Relaxed point defects in MoIr (Pmma)

Each is one defect in a periodic cell, named by the atoms that it adds and removes. Nearby atoms may have rearranged, and its site needn't be the most stable one. Unless it was free, the lattice is the bulk crystal's, which may come from another functional.

Mg in place of one Mo atom (Ir24MgMo23), relaxed in r2SCAN:
48
Lattice="0 8.2791 -4.8191 0 8.2791 4.8191 8.8599 0 4.8191" pbc="T T T"
Mg 1.107 8.279 -3.9
Ir 1.107 4.138 -1.559
Ir 1.107 12.42 -1.559
Ir 1.107 6.887 -1.539
Ir 1.107 9.671 -1.539
Mo 3.315 5.514 -0.824
Mo 3.326 8.279 -0.841
Mo 3.315 11.044 -0.824
Mo 1.107 2.822 0.842
Mo 1.107 5.523 0.821
Mo 5.559 5.526 0.824
Mo 1.107 8.279 0.828
Mo 5.494 8.279 0.81
Mo 1.107 11.035 0.821
Mo 5.559 11.033 0.824
Mo 1.107 13.736 0.842
Ir 3.352 1.385 1.551
Ir 3.324 4.15 1.56
Ir 3.322 6.901 1.557
Ir 7.723 6.894 1.551
Ir 3.322 9.657 1.557
Ir 7.723 9.664 1.551
Ir 3.324 12.408 1.56
Ir 3.352 15.173 1.551
Ir 5.546 1.378 3.248
Ir 1.107 6.902 3.247
Ir 5.529 6.901 3.248
Ir 1.107 9.656 3.247
Ir 5.529 9.657 3.248
Ir 5.546 15.18 3.248
Ir 5.537 4.14 3.259
Ir 5.537 12.419 3.259
Mo 7.756 2.766 3.989
Mo 3.319 5.513 3.989
Mo 7.76 5.514 3.995
Mo 3.367 8.279 4.009
Mo 7.749 8.279 3.978
Mo 3.319 11.045 3.989
Mo 7.76 11.044 3.995
Mo 7.756 13.792 3.989
Mo 5.515 5.526 5.643
Mo 5.581 8.279 5.629
Mo 5.515 11.033 5.643
Ir 7.751 4.15 6.379
Ir 7.752 6.901 6.376
Ir 7.752 9.657 6.376
Ir 7.751 12.408 6.379
Mo 7.708 8.279 8.828
